Relaxed structures from a DFT study of Bi on Zn's site in ZnO (P63mc)

They can include metastable forms and reference structures, such as a clean host or a free molecule. Learned potentials proposed many of the starting structures, and made any amorphous part.

A periodic cell (BiO150Zn149, charge +3), relaxed in r2SCAN:
300
Lattice="16.1778 0 0 -8.0889 14.0103 0 0 0 15.6339" pbc="T T T"
Zn 6.501 1.886 0.002
Zn 12.911 1.886 0.002
Zn -1.638 4.7 0.001
Zn 1.617 4.705 0.008
Zn 4.872 4.7 0.001
Zn -3.22 7.44 0.001
Zn 6.455 7.44 0.001
Zn 9.706 7.437 0.002
Zn -1.588 10.257 0.008
Zn 4.822 10.257 0.008
Zn 0.035 13.079 0.001
Zn 3.199 13.079 0.001
Zn -0.129 2.001 0.081
Zn 3.363 2.001 0.081
Zn -4.803 10.097 0.081
Zn 8.037 10.097 0.081
Zn -3.057 13.121 0.081
Zn 6.291 13.121 0.081
O -6.472 13.076 1.861
O -0.005 1.862 2.018
O 3.24 1.862 2.018
O 6.465 1.865 1.972
O 9.706 1.868 1.965
O 12.947 1.865 1.972
O -1.618 4.666 1.973
O 1.617 4.662 1.979
O 4.852 4.666 1.973
O 8.088 4.67 1.965
O 11.324 4.67 1.965
O -3.239 7.475 1.973
O -0.003 7.471 1.969
O 3.237 7.471 1.969
O 6.474 7.475 1.973
O 9.706 7.478 1.972
O -4.861 10.273 2.018
O -1.625 10.278 1.979
O 1.617 10.277 1.969
O 4.86 10.278 1.979
O 8.096 10.273 2.018
O -3.239 13.083 2.018
O -0.004 13.078 1.973
O 3.239 13.078 1.973
O 6.473 13.083 2.018
Zn 8.095 0.938 2.607
Zn 11.317 0.938 2.607
Zn 6.477 3.74 2.607
Zn 9.706 3.736 2.599
Zn 12.935 3.74 2.607
Zn -0.006 3.769 2.639
Zn 3.24 3.769 2.639
Zn -1.617 6.539 2.607
Zn 1.617 6.546 2.603
Zn 4.851 6.539 2.607
Zn 8.088 6.53 2.607
Zn 11.324 6.53 2.607
Zn -3.211 9.32 2.639
Zn 0.006 9.337 2.603
Zn 3.229 9.337 2.603
Zn 6.445 9.32 2.639
Zn -1.588 12.13 2.639
Zn 1.617 12.14 2.607
Zn 4.822 12.13 2.639
Zn 4.879 0.949 2.663
Zn 14.533 0.949 2.663
Zn 1.617 1.009 2.676
Zn 9.706 9.309 2.663
Zn -4.789 12.105 2.676
Zn 8.023 12.105 2.676
O 1.617 0.91 4.616
O 4.851 0.933 4.62
O 8.086 0.933 4.578
O 11.326 0.933 4.578
O 14.561 0.933 4.62
O 0.003 3.732 4.601
O 3.232 3.732 4.601
O 6.469 3.735 4.578
O 9.706 3.736 4.572
O 12.943 3.735 4.578
O -1.619 6.538 4.578
O 1.617 6.537 4.576
O 4.853 6.538 4.578
O 8.089 6.54 4.578
O 11.323 6.54 4.578
O -3.238 9.345 4.601
O -0.002 9.341 4.576
O 3.236 9.341 4.576
O 6.473 9.345 4.601
O 9.706 9.342 4.62
O -1.624 12.142 4.601
O 1.617 12.143 4.578
O 4.858 12.142 4.601
O -4.875 12.154 4.616
O 8.109 12.154 4.616
Zn -0.01 1.879 5.242
Zn 3.244 1.879 5.242
Zn 6.486 1.877 5.223
Zn 9.706 1.871 5.206
Zn 12.926 1.877 5.223
Zn -1.626 4.675 5.215
Zn 1.617 4.683 5.225
Zn 4.86 4.675 5.215
Zn 8.091 4.669 5.206
Zn 11.321 4.669 5.206
Zn -3.236 7.463 5.215
Zn 0 7.473 5.205
Zn 3.234 7.473 5.205
Zn 6.47 7.463 5.215
Zn 9.706 7.454 5.223
Zn -4.849 10.261 5.242
Zn -1.607 10.268 5.225
Zn 1.617 10.273 5.205
Zn 4.842 10.268 5.225
Zn 8.084 10.261 5.242
Zn -3.223 13.079 5.242
Zn 0.007 13.081 5.215
Zn 3.227 13.081 5.215
Zn 6.457 13.079 5.242
Zn -6.472 13.076 5.316
O -0.004 1.872 7.216
O 3.239 1.872 7.216
O 6.475 1.871 7.195
O 9.706 1.87 7.18
O 12.937 1.871 7.195
O -1.623 4.67 7.188
O 1.617 4.671 7.197
O 4.857 4.67 7.188
O 8.09 4.669 7.18
O 11.322 4.669 7.18
O -3.238 7.468 7.188
O -0.001 7.472 7.18
O 3.235 7.472 7.18
O 6.473 7.468 7.188
O 9.706 7.467 7.195
O -4.852 10.269 7.216
O -1.618 10.274 7.197
O 1.617 10.275 7.18
O 4.852 10.274 7.197
O 8.086 10.269 7.216
O -3.231 13.077 7.216
O 0.002 13.08 7.188
O 3.232 13.08 7.188
O 6.465 13.077 7.216
O -6.472 13.076 7.312
Zn 4.871 0.944 7.823
Zn 8.097 0.937 7.814
Zn 11.315 0.937 7.815
Zn 14.541 0.944 7.823
Zn 1.617 0.99 7.827
Zn 6.478 3.742 7.814
Zn 9.706 3.736 7.807
Zn 12.934 3.742 7.814
Zn -0.007 3.759 7.82
Zn 3.241 3.759 7.82
Zn -1.615 6.54 7.808
Zn 1.617 6.547 7.81
Zn 4.849 6.54 7.808
Zn 8.087 6.529 7.814
Zn 11.325 6.529 7.814
Zn -3.22 9.323 7.82
Zn 0.007 9.336 7.81
Zn 3.227 9.336 7.81
Zn 6.454 9.323 7.82
Zn 9.706 9.319 7.823
Zn -4.805 12.114 7.827
Zn -1.595 12.137 7.82
Zn 1.617 12.138 7.808
Zn 4.83 12.137 7.82
Zn 8.04 12.114 7.828
O 4.858 0.937 9.806
O 8.09 0.934 9.793
O 11.322 0.934 9.793
O 14.553 0.937 9.806
O -0.001 3.745 9.8
O 3.235 3.745 9.8
O 6.471 3.737 9.793
O 9.706 3.736 9.786
O 12.941 3.737 9.793
O -1.614 6.54 9.785
O 1.617 6.541 9.787
O 4.849 6.54 9.785
O 8.088 6.537 9.793
O 11.324 6.537 9.793
O -3.228 9.335 9.8
O 0.002 9.339 9.787
O 3.232 9.339 9.787
O 6.463 9.335 9.8
O 9.706 9.334 9.806
O -1.61 12.138 9.8
O 1.617 12.138 9.785
O 4.844 12.138 9.8
O 1.617 0.955 9.86
O -4.836 12.132 9.86
O 8.07 12.132 9.861
Zn -6.472 13.076 10.046
Zn -0.041 1.901 10.417
Zn 3.275 1.901 10.417
Zn 6.49 1.879 10.419
Zn 9.706 1.873 10.412
Zn 12.922 1.879 10.419
Zn -1.629 4.681 10.41
Zn 1.617 4.686 10.414
Zn 4.863 4.681 10.41
Zn 8.093 4.668 10.412
Zn 11.319 4.668 10.412
Zn 9.706 7.45 10.419
Zn -3.232 7.458 10.41
Zn 0.002 7.474 10.409
Zn 3.233 7.473 10.409
Zn 6.466 7.458 10.41
Zn -4.845 10.223 10.417
Zn 8.08 10.223 10.417
Zn -1.605 10.266 10.414
Zn 1.617 10.272 10.409
Zn 4.839 10.266 10.414
Zn -3.188 13.094 10.417
Zn 0.014 13.08 10.41
Zn 3.22 13.08 10.41
Zn 6.422 13.094 10.417
O -0.024 1.876 12.413
O 3.258 1.876 12.413
O 6.476 1.871 12.403
O 9.706 1.872 12.392
O 12.936 1.871 12.403
O -1.629 4.672 12.39
O 1.617 4.667 12.397
O 4.863 4.672 12.39
O 8.092 4.668 12.392
O 11.32 4.668 12.392
O -3.24 7.462 12.39
O -0.001 7.472 12.388
O 3.235 7.472 12.388
O 6.474 7.462 12.39
O 9.706 7.466 12.403
O -4.859 10.25 12.413
O -1.621 10.276 12.397
O 1.617 10.275 12.389
O 4.855 10.276 12.397
O 8.093 10.25 12.413
O -3.218 13.093 12.413
O 0.006 13.084 12.39
O 3.228 13.084 12.39
O 6.452 13.093 12.413
Zn 1.617 1.072 12.942
Zn -4.734 12.073 12.942
Zn 7.968 12.073 12.942
Zn 8.1 0.938 13.018
Zn 11.312 0.938 13.018
Zn 4.885 0.953 13.039
Zn 14.527 0.953 13.039
Zn 6.48 3.745 13.018
Zn 9.706 3.736 13.017
Zn 12.932 3.745 13.018
Zn -0.014 3.778 13.016
Zn 3.248 3.778 13.016
Zn -1.614 6.541 13.01
Zn 1.617 6.548 13.014
Zn 4.848 6.541 13.01
Zn 8.085 6.526 13.018
Zn 11.327 6.526 13.018
Zn -3.206 9.308 13.016
Zn 0.008 9.335 13.014
Zn 3.227 9.335 13.014
Zn 6.44 9.308 13.016
Zn 9.706 9.303 13.039
Zn -1.575 12.133 13.016
Zn 1.617 12.137 13.011
Zn 4.809 12.133 13.016
O -6.472 13.076 13.15
O 4.834 0.923 15.026
O 8.086 0.929 14.999
O 11.326 0.929 14.999
O 14.578 0.923 15.026
O 6.465 3.736 14.999
O 9.706 3.736 14.996
O 12.947 3.736 14.999
O -0.002 3.772 14.996
O 3.236 3.772 14.996
O -1.609 6.544 14.989
O 1.617 6.546 14.991
O 4.843 6.544 14.989
O 8.085 6.543 14.999
O 11.327 6.543 14.999
O -3.206 9.321 14.996
O 0.006 9.336 14.991
O 3.228 9.336 14.991
O 6.44 9.321 14.996
O 9.706 9.362 15.026
O -1.587 12.125 14.996
O 1.617 12.131 14.989
O 4.821 12.125 14.996
O 1.617 1.094 15.075
O -4.716 12.062 15.076
O 7.95 12.062 15.076
Bi -6.472 13.076 15.386
Zn 9.706 1.873 15.625
Zn 8.092 4.668 15.625
Zn 11.32 4.668 15.625
Zn 0.005 7.476 15.628
Zn 3.229 7.476 15.628
Zn 1.617 10.267 15.628

A periodic cell (BiO150Zn149, charge +1), relaxed in r2SCAN:
300
Lattice="16.1778 0 0 -8.0889 14.0103 0 0 0 15.6339" pbc="T T T"
Zn -0.005 1.856 0.009
Zn 3.239 1.856 0.009
Zn 6.475 1.869 -0.001
Zn 12.937 1.869 -0.001
Zn -1.62 4.669 0.018
Zn 4.855 4.669 0.019
Zn 8.09 4.666 -0.001
Zn 11.322 4.666 -0.001
Zn -3.248 7.474 0.009
Zn 6.483 7.474 0.009
Zn 9.706 7.474 0.001
Zn -1.626 10.284 0.009
Zn 1.617 10.276 0.019
Zn 4.861 10.284 0.009
Zn -3.237 13.075 0.001
Zn 0.002 13.08 -0.001
Zn 3.232 13.08 -0.001
Zn 6.472 13.075 0.001
Zn 1.617 4.593 0.113
Zn -0.067 7.51 0.113
Zn 3.301 7.51 0.113
O -0.002 1.872 1.981
O 3.236 1.872 1.981
O 6.471 1.868 1.973
O 9.706 1.868 1.973
O 12.941 1.868 1.973
O -1.614 4.672 1.991
O 4.849 4.672 1.991
O 8.088 4.669 1.973
O 11.324 4.669 1.973
O -3.233 7.469 1.981
O 6.468 7.469 1.981
O 9.706 7.473 1.975
O -4.853 10.273 1.97
O -1.614 10.273 1.981
O 1.617 10.269 1.991
O 4.849 10.273 1.981
O 8.087 10.273 1.97
O -6.472 13.078 1.97
O -3.237 13.076 1.975
O 0 13.076 1.973
O 3.234 13.076 1.973
O 6.471 13.076 1.975
O 1.617 4.655 2.057
O -0.013 7.479 2.057
O 3.247 7.479 2.057
Zn 1.617 0.931 2.605
Zn 4.857 0.931 2.604
Zn 8.09 0.935 2.603
Zn 11.323 0.935 2.603
Zn 14.555 0.931 2.604
Zn -0.017 3.723 2.65
Zn 3.251 3.723 2.65
Zn 6.476 3.733 2.605
Zn 9.706 3.734 2.603
Zn 12.936 3.733 2.605
Zn -1.637 6.53 2.65
Zn 1.617 6.538 2.649
Zn 4.872 6.53 2.65
Zn 8.093 6.536 2.604
Zn 11.32 6.536 2.604
Zn -3.239 9.342 2.605
Zn 6.473 9.342 2.605
Zn 9.706 9.342 2.6
Zn -0.003 9.361 2.65
Zn 3.238 9.361 2.65
Zn -4.856 12.141 2.6
Zn -1.619 12.147 2.604
Zn 1.617 12.149 2.605
Zn 4.853 12.147 2.604
Zn 8.09 12.141 2.6
O 1.617 0.931 4.579
O 4.855 0.934 4.579
O 8.089 0.934 4.578
O 11.323 0.934 4.578
O 14.557 0.934 4.579
O -0.002 3.734 4.62
O 3.236 3.734 4.62
O 6.474 3.734 4.58
O 9.706 3.735 4.578
O 12.938 3.734 4.58
O -1.621 6.538 4.62
O 1.617 6.538 4.628
O 4.855 6.538 4.62
O 8.09 6.536 4.579
O 11.323 6.536 4.579
O -3.239 9.341 4.579
O -0.002 9.342 4.62
O 3.236 9.342 4.62
O 6.473 9.341 4.579
O 9.706 9.34 4.575
O -4.854 12.142 4.575
O -1.617 12.144 4.579
O 1.617 12.147 4.58
O 4.851 12.144 4.579
O 8.088 12.142 4.575
Zn -0.001 1.853 5.213
Zn 3.236 1.853 5.213
Zn 6.473 1.866 5.208
Zn 9.706 1.868 5.207
Zn 12.939 1.866 5.208
Zn -1.631 4.662 5.22
Zn 1.617 4.668 5.242
Zn 4.866 4.662 5.22
Zn 8.091 4.669 5.208
Zn 11.321 4.669 5.208
Zn -3.249 7.479 5.213
Zn -0.002 7.473 5.242
Zn 3.237 7.473 5.242
Zn 6.484 7.479 5.213
Zn 9.706 7.474 5.204
Zn -4.858 10.276 5.205
Zn -1.631 10.282 5.213
Zn 1.617 10.289 5.22
Zn 4.865 10.282 5.213
Zn 8.092 10.276 5.205
Zn -6.472 13.072 5.205
Zn -3.237 13.075 5.204
Zn -0.001 13.08 5.208
Zn 3.235 13.08 5.208
Zn 6.472 13.075 5.204
O -0.001 1.855 7.188
O 3.235 1.855 7.188
O 6.473 1.867 7.185
O 9.706 1.868 7.184
O 12.94 1.867 7.185
O -1.631 4.663 7.194
O 1.617 4.671 7.232
O 4.865 4.663 7.194
O 8.09 4.669 7.185
O 11.322 4.669 7.185
O -3.248 7.478 7.188
O 0 7.471 7.232
O 3.234 7.471 7.232
O 6.482 7.478 7.188
O 9.706 7.474 7.18
O -4.857 10.276 7.181
O -1.629 10.281 7.188
O 1.617 10.288 7.194
O 4.864 10.281 7.188
O 8.091 10.276 7.181
O -6.472 13.073 7.181
O -3.238 13.075 7.18
O -0.001 13.078 7.185
O 3.235 13.078 7.185
O 6.472 13.075 7.18
Zn 1.617 0.924 7.812
Zn 4.859 0.928 7.809
Zn 8.09 0.935 7.812
Zn 11.322 0.935 7.812
Zn 14.553 0.928 7.809
Zn -0.019 3.719 7.795
Zn 3.253 3.719 7.795
Zn 6.483 3.729 7.82
Zn 9.706 3.734 7.812
Zn 12.929 3.729 7.82
Zn -1.642 6.53 7.795
Zn 1.617 6.538 7.846
Zn 4.877 6.53 7.795
Zn 8.097 6.535 7.809
Zn 11.315 6.535 7.809
Zn -3.245 9.345 7.812
Zn 6.479 9.345 7.812
Zn 9.706 9.341 7.807
Zn -0.006 9.365 7.795
Zn 3.24 9.365 7.795
Zn -4.854 12.142 7.807
Zn 8.089 12.142 7.807
Zn -1.62 12.151 7.809
Zn 1.617 12.157 7.82
Zn 4.854 12.151 7.809
O 1.617 0.931 9.791
O 4.862 0.929 9.786
O 8.09 0.935 9.79
O 11.322 0.935 9.79
O 14.55 0.929 9.786
O -0.029 3.716 9.779
O 3.263 3.716 9.779
O 6.479 3.731 9.8
O 9.706 3.734 9.79
O 12.933 3.731 9.8
O -1.65 6.523 9.779
O 4.884 6.523 9.779
O 8.097 6.532 9.786
O 11.315 6.532 9.786
O -3.239 9.342 9.791
O 6.473 9.342 9.791
O 9.706 9.34 9.785
O -0.004 9.375 9.779
O 3.238 9.375 9.779
O -4.854 12.142 9.785
O 8.088 12.142 9.785
O -1.618 12.153 9.786
O 1.617 12.152 9.8
O 4.852 12.153 9.786
O 1.617 6.538 9.878
Zn 1.617 4.598 10.311
Zn -0.063 7.508 10.311
Zn 3.297 7.508 10.311
Zn -0.008 1.845 10.41
Zn 3.243 1.845 10.41
Zn 6.474 1.862 10.418
Zn 9.706 1.868 10.415
Zn 12.938 1.862 10.418
Zn -1.632 4.662 10.416
Zn 4.866 4.662 10.416
Zn 8.095 4.669 10.418
Zn 11.317 4.669 10.418
Zn -3.26 7.477 10.41
Zn 6.494 7.477 10.41
Zn 9.706 7.476 10.413
Zn -4.859 10.277 10.415
Zn -1.635 10.292 10.41
Zn 1.617 10.29 10.416
Zn 4.869 10.292 10.41
Zn 8.094 10.277 10.415
Zn -6.472 13.07 10.415
Zn -3.24 13.074 10.413
Zn -0.004 13.082 10.418
Zn 3.238 13.082 10.418
Zn 6.474 13.074 10.413
O 1.617 4.455 12.32
O -0.187 7.58 12.32
O 3.421 7.579 12.32
O -0.014 1.817 12.389
O 3.248 1.817 12.389
O 6.472 1.868 12.399
O 9.706 1.868 12.394
O 12.94 1.868 12.399
O -1.608 4.676 12.406
O 4.843 4.676 12.406
O 8.088 4.669 12.399
O 11.324 4.669 12.399
O -3.287 7.486 12.389
O 6.521 7.486 12.389
O 9.706 7.479 12.39
O -4.863 10.279 12.392
O -1.656 10.311 12.389
O 1.617 10.263 12.406
O 4.891 10.311 12.389
O 8.097 10.279 12.392
O -6.472 13.066 12.392
O -3.243 13.072 12.39
O 0 13.077 12.399
O 3.234 13.077 12.399
O 6.477 13.072 12.39
Zn 1.617 0.912 13.025
Zn 4.872 0.912 13.031
Zn 8.093 0.937 13.024
Zn 11.319 0.937 13.024
Zn 14.54 0.912 13.031
Zn -0.062 3.641 13.04
Zn 3.296 3.641 13.04
Zn 6.481 3.73 13.026
Zn 9.706 3.731 13.024
Zn 12.931 3.73 13.026
Zn -1.731 6.532 13.04
Bi 1.617 6.538 13.029
Zn 4.965 6.532 13.04
Zn 8.117 6.532 13.031
Zn 11.295 6.532 13.031
Zn 9.706 9.343 13.023
Zn -3.255 9.351 13.025
Zn -0.052 9.441 13.04
Zn 3.286 9.441 13.04
Zn 6.49 9.351 13.025
Zn -4.856 12.141 13.023
Zn 8.091 12.141 13.023
Zn -1.627 12.17 13.031
Zn 1.617 12.154 13.026
Zn 4.862 12.17 13.031
O 1.617 0.94 15.004
O 4.855 0.936 15.007
O 8.089 0.934 15.001
O 11.323 0.934 15.001
O 14.557 0.936 15.007
O 0.008 3.743 15.008
O 3.226 3.743 15.008
O 6.462 3.741 15.003
O 9.706 3.735 15.001
O 12.95 3.741 15.003
O -1.608 6.542 15.008
O 4.843 6.542 15.008
O 8.088 6.535 15.007
O 11.324 6.535 15.007
O -3.231 9.337 15.004
O 0.001 9.329 15.008
O 3.233 9.329 15.008
O 6.465 9.337 15.004
O 9.706 9.338 15.001
O -4.852 12.143 15.001
O -1.616 12.143 15.007
O 1.617 12.132 15.003
O 4.85 12.143 15.007
O 8.087 12.143 15.001
O 1.617 6.538 15.253
Zn 9.706 1.868 15.632
Zn -4.855 10.275 15.628
Zn 8.09 10.275 15.628
Zn -6.472 13.075 15.628

A periodic cell (BiO150Zn149, charge +3), relaxed in HSEsol:
300
Lattice="16.0773 0 0 -8.0386 13.9233 0 0 0 15.5023" pbc="T T T"
Zn 6.462 1.875 -0.001
Zn 12.828 1.875 -0.001
Zn 1.606 4.674 0.006
Zn 9.645 7.389 -0.001
Zn -1.581 10.194 0.006
Zn 4.794 10.194 0.006
Zn -0.132 1.985 0.082
Zn 3.345 1.985 0.082
Zn -4.778 10.033 0.082
Zn 7.991 10.033 0.082
Zn -3.04 13.044 0.082
Zn 6.252 13.044 0.082
O -6.432 12.995 1.817
O -0.008 1.852 2.003
O 3.22 1.852 2.003
O 6.425 1.854 1.956
O 9.645 1.856 1.95
O 12.865 1.854 1.956
O -1.609 4.638 1.957
O 1.606 4.633 1.964
O 4.822 4.638 1.957
O 8.037 4.641 1.95
O 11.253 4.641 1.95
O -3.22 7.428 1.957
O -0.004 7.425 1.954
O 3.216 7.425 1.954
O 6.433 7.428 1.957
O 9.645 7.431 1.956
O -4.832 10.208 2.003
O -1.616 10.215 1.964
O 1.606 10.213 1.954
O 4.829 10.215 1.964
O 8.045 10.208 2.003
O -3.218 13.003 2.003
O -0.005 12.997 1.957
O 3.217 12.997 1.957
O 6.431 13.003 2.003
Zn 4.85 0.945 2.639
Zn 8.045 0.932 2.583
Zn 11.245 0.932 2.583
Zn 14.44 0.945 2.639
Zn 1.606 1.008 2.648
Zn -0.007 3.747 2.615
Zn 3.22 3.747 2.615
Zn 6.437 3.718 2.583
Zn 9.645 3.713 2.575
Zn 12.853 3.718 2.583
Zn -1.607 6.499 2.583
Zn 1.606 6.505 2.58
Zn 4.82 6.499 2.583
Zn 8.037 6.489 2.583
Zn 11.253 6.489 2.583
Zn 9.645 9.25 2.639
Zn -3.19 9.26 2.615
Zn 0.005 9.279 2.58
Zn 3.208 9.279 2.58
Zn 6.403 9.26 2.615
Zn -4.756 12.027 2.648
Zn 7.968 12.027 2.648
Zn -1.576 12.055 2.615
Zn 1.606 12.065 2.583
Zn 4.789 12.055 2.615
O 8.035 0.928 4.541
O 11.255 0.928 4.541
O 6.428 3.712 4.541
O 9.645 3.713 4.535
O 12.862 3.712 4.541
O -1.61 6.497 4.541
O 1.606 6.496 4.539
O 4.823 6.497 4.541
O 8.038 6.5 4.541
O 11.252 6.5 4.541
O -0.003 9.283 4.539
O 3.215 9.283 4.539
O 1.606 12.068 4.541
O 1.606 0.904 4.576
O 4.821 0.928 4.582
O 14.469 0.928 4.582
O 0.002 3.71 4.564
O 3.211 3.71 4.564
O -3.218 9.287 4.564
O 6.431 9.287 4.564
O 9.645 9.283 4.582
O -4.846 12.079 4.576
O -1.614 12.066 4.564
O 4.826 12.066 4.564
O 8.059 12.079 4.576
Zn -0.011 1.868 5.193
Zn 3.224 1.867 5.193
Zn 6.446 1.866 5.179
Zn 9.645 1.86 5.16
Zn 12.844 1.866 5.179
Zn -1.617 4.646 5.17
Zn 4.83 4.646 5.17
Zn 8.04 4.64 5.16
Zn 11.25 4.64 5.16
Zn 1.606 4.654 5.18
Zn -3.217 7.417 5.17
Zn 0 7.426 5.16
Zn 3.213 7.426 5.16
Zn 6.429 7.417 5.17
Zn 9.645 7.407 5.179
Zn -4.82 10.197 5.193
Zn -1.598 10.204 5.18
Zn 1.606 10.209 5.16
Zn 4.811 10.204 5.18
Zn 8.033 10.197 5.193
Zn -3.203 12.998 5.193
Zn 0.007 13 5.17
Zn 3.206 13 5.17
Zn 6.415 12.998 5.193
Zn -6.432 12.995 5.268
O 6.434 1.859 7.137
O 9.645 1.858 7.122
O 12.856 1.859 7.137
O -1.614 4.642 7.13
O 1.606 4.642 7.139
O 4.827 4.642 7.13
O 8.039 4.64 7.122
O 11.251 4.64 7.122
O -3.219 7.421 7.13
O -0.002 7.426 7.122
O 3.214 7.426 7.122
O 6.432 7.421 7.13
O 9.645 7.42 7.137
O -1.609 10.21 7.139
O 1.606 10.211 7.122
O 4.822 10.21 7.139
O 0.002 12.999 7.13
O 3.211 12.999 7.13
O -0.006 1.862 7.155
O 3.219 1.862 7.155
O -4.822 10.203 7.155
O 8.035 10.203 7.155
O -3.21 12.997 7.155
O 6.422 12.997 7.155
O -6.432 12.995 7.257
Zn 8.046 0.932 7.747
Zn 11.244 0.932 7.747
Zn 6.437 3.719 7.747
Zn 9.645 3.713 7.74
Zn 12.853 3.719 7.747
Zn -1.606 6.5 7.742
Zn 1.606 6.506 7.743
Zn 4.818 6.5 7.742
Zn 8.036 6.489 7.747
Zn 11.254 6.489 7.747
Zn 0.006 9.278 7.743
Zn 3.207 9.278 7.743
Zn 1.606 12.063 7.742
Zn 4.84 0.939 7.755
Zn 14.45 0.939 7.755
Zn 1.606 0.99 7.753
Zn -0.008 3.736 7.753
Zn 3.221 3.736 7.753
Zn -3.2 9.265 7.753
Zn 6.413 9.265 7.753
Zn 9.645 9.262 7.755
Zn -4.771 12.036 7.753
Zn 7.984 12.036 7.753
Zn -1.586 12.062 7.753
Zn 4.798 12.062 7.753
O 4.826 0.931 9.725
O 8.039 0.928 9.713
O 11.251 0.928 9.713
O 14.464 0.931 9.725
O -0.002 3.721 9.72
O 3.215 3.721 9.72
O 6.43 3.714 9.713
O 9.645 3.713 9.705
O 12.86 3.714 9.713
O -1.605 6.5 9.706
O 1.606 6.5 9.707
O 4.818 6.5 9.706
O 8.037 6.496 9.713
O 11.253 6.496 9.713
O -3.21 9.278 9.72
O 0.001 9.281 9.707
O 3.212 9.281 9.707
O 6.423 9.278 9.72
O 9.645 9.277 9.725
O -1.602 12.063 9.72
O 1.606 12.063 9.706
O 4.815 12.063 9.72
O 1.606 0.95 9.772
O -4.806 12.056 9.772
O 8.019 12.056 9.772
Zn -6.432 12.995 9.918
Zn -0.039 1.888 10.327
Zn 3.252 1.888 10.327
Zn 6.448 1.867 10.329
Zn 9.645 1.862 10.323
Zn 12.842 1.867 10.329
Zn 8.042 4.639 10.323
Zn 11.248 4.639 10.323
Zn -1.619 4.652 10.321
Zn 1.606 4.657 10.324
Zn 4.832 4.652 10.321
Zn -3.212 7.412 10.321
Zn 0.001 7.427 10.321
Zn 3.212 7.427 10.321
Zn 6.425 7.412 10.321
Zn 9.645 7.404 10.329
Zn -4.816 10.163 10.327
Zn -1.596 10.203 10.324
Zn 1.606 10.208 10.321
Zn 4.809 10.203 10.324
Zn 8.029 10.163 10.327
Zn -3.171 13.012 10.327
Zn 0.013 12.999 10.321
Zn 3.2 12.998 10.321
Zn 6.384 13.012 10.327
O -0.021 1.862 12.311
O 3.233 1.862 12.311
O 6.434 1.859 12.3
O 9.645 1.86 12.29
O 12.856 1.859 12.3
O -1.618 4.643 12.289
O 1.606 4.637 12.295
O 4.831 4.643 12.289
O 8.041 4.639 12.29
O 11.25 4.639 12.29
O -3.22 7.417 12.289
O -0.002 7.426 12.287
O 3.215 7.426 12.287
O 6.433 7.417 12.289
O 9.645 7.421 12.3
O -4.83 10.191 12.311
O -1.612 10.213 12.295
O 1.606 10.211 12.287
O 4.825 10.213 12.295
O 8.043 10.191 12.311
O -3.203 13.009 12.311
O 0.005 13.002 12.289
O 3.208 13.002 12.289
O 6.416 13.009 12.311
Zn 1.606 1.065 12.839
Zn -4.706 11.999 12.839
Zn 7.919 11.999 12.839
Zn 4.853 0.946 12.925
Zn 8.049 0.932 12.906
Zn 11.241 0.932 12.906
Zn 14.437 0.946 12.925
Zn 6.439 3.721 12.906
Zn 9.645 3.713 12.906
Zn 12.852 3.721 12.906
Zn -0.014 3.754 12.905
Zn 3.227 3.754 12.905
Zn -1.605 6.5 12.899
Zn 1.606 6.507 12.903
Zn 4.817 6.5 12.899
Zn 8.035 6.486 12.906
Zn 11.256 6.486 12.906
Zn 9.645 9.246 12.925
Zn -3.188 9.251 12.905
Zn 0.007 9.278 12.903
Zn 3.206 9.278 12.903
Zn 6.401 9.251 12.905
Zn -1.567 12.058 12.905
Zn 1.606 12.062 12.899
Zn 4.78 12.058 12.905
O -6.432 12.995 13.072
O 4.804 0.918 14.9
O 8.035 0.923 14.874
O 11.255 0.923 14.874
O 14.486 0.918 14.9
O -0.002 3.744 14.873
O 3.215 3.744 14.873
O 6.423 3.714 14.874
O 9.645 3.713 14.872
O 12.867 3.714 14.874
O -1.6 6.503 14.865
O 1.606 6.504 14.868
O 4.812 6.503 14.865
O 8.034 6.503 14.874
O 11.257 6.503 14.874
O -3.19 9.266 14.873
O 0.004 9.279 14.868
O 3.209 9.279 14.868
O 6.403 9.266 14.873
O 9.645 9.303 14.9
O -1.582 12.052 14.873
O 1.606 12.056 14.865
O 4.795 12.052 14.873
O 1.606 1.063 14.964
O -4.708 12 14.964
O 7.921 12 14.964
Bi -6.432 12.995 15.255
Zn 9.645 1.861 15.492
Zn 8.041 4.639 15.492
Zn 11.249 4.639 15.492
Zn -1.627 4.67 15.5
Zn 4.84 4.67 15.5
Zn -3.201 7.396 15.5
Zn 0.005 7.429 15.494
Zn 3.208 7.429 15.494
Zn 6.413 7.396 15.5
Zn 1.606 10.204 15.494
Zn 0.033 12.996 15.5
Zn 3.18 12.996 15.5
